Relaxed structures: Fm-3m AgCl(110) on Fd-3m Ge(110)

1 cell of AgCl(110) on 1 of Ge(110), with [1-10] along [1-10]; the film is strained by +2.8% and +2.8% in the plane and −4.2% along its normal. The learned potential PET-MAD placed the film on the substrate, for up to three pairs of terminations. DFT then relaxed up to 6 Å on each side of the interface, with the rest of the substrate held and the rest of the film rigid, and the same atoms of each slab alone.

The interface (12 Ag, 12 Cl, 22 Ge and 2 H atoms), relaxed in r2SCAN+rVV10:
48
Lattice="4.0008 0 0 0 5.658 0 0 0 57.6" pbc="T T F"
H 0.011 1.942 6.744
H 2.002 5.136 6.74
Ge 0.004 2.852 7.986
Ge 2.004 4.229 7.986
Ge 2.004 0.001 9.958
Ge 0.004 1.418 9.957
Ge 0.002 2.829 11.96
Ge 2.003 4.246 11.959
Ge 2 0 13.96
Ge 0 1.415 13.96
Ge 0 2.829 15.961
Ge 2 4.244 15.961
Ge 2 0 17.961
Ge 0 1.415 17.961
Ge 0 2.829 19.962
Ge 2 4.244 19.962
Ge 2 0 21.962
Ge 0 1.415 21.962
Ge 0 2.823 23.974
Ge 2 4.238 23.958
Ge 1.99 0.032 25.937
Ge 3.992 1.429 25.994
Ge 2.024 4.04 27.726
Ge 0.022 2.693 28.103
Cl 2.008 5.191 29.822
Ag 3.579 1.775 30.359
Ag 0.138 4.368 31.488
Cl 1.68 2.1 32.131
Cl 3.578 4.945 33.891
Ag 3.597 2.075 33.977
Cl 1.55 2.106 35.776
Ag 1.55 4.935 35.776
Ag 3.55 2.106 37.64
Cl 3.55 4.935 37.64
Cl 1.55 2.106 39.504
Ag 1.55 4.935 39.504
Ag 3.55 2.106 41.367
Cl 3.55 4.935 41.367
Cl 1.55 2.106 43.231
Ag 1.55 4.935 43.231
Ag 3.55 2.106 45.095
Cl 3.55 4.935 45.095
Ag 1.546 4.935 46.913
Cl 1.553 2.111 46.995
Cl 3.546 4.947 48.791
Ag 3.554 2.115 49.008
Ag 1.547 4.947 50.465
Cl 1.553 2.121 50.798

The strained slab of Fm-3m AgCl(110) alone (12 Ag and 12 Cl atoms), relaxed in r2SCAN+rVV10:
24
Lattice="4.0008 0 0 0 5.658 0 0 0 34.56" pbc="T T F"
Cl 3.522 4.488 6.881
Ag 3.504 1.21 7.575
Ag 1.516 4.888 8.654
Cl 1.51 2.154 8.973
Cl 3.513 4.937 10.741
Ag 3.507 2.105 10.84
Cl 1.51 2.101 12.657
Ag 1.51 4.93 12.657
Ag 3.51 2.101 14.521
Cl 3.51 4.93 14.521
Cl 1.51 2.101 16.384
Ag 1.51 4.93 16.384
Ag 3.51 2.101 18.248
Cl 3.51 4.93 18.248
Cl 1.51 2.101 20.112
Ag 1.51 4.93 20.112
Ag 3.51 2.101 21.975
Cl 3.51 4.93 21.975
Ag 1.506 4.93 23.793
Cl 1.513 2.107 23.875
Cl 3.506 4.942 25.672
Ag 3.514 2.11 25.889
Ag 1.507 4.942 27.346
Cl 1.513 2.117 27.678
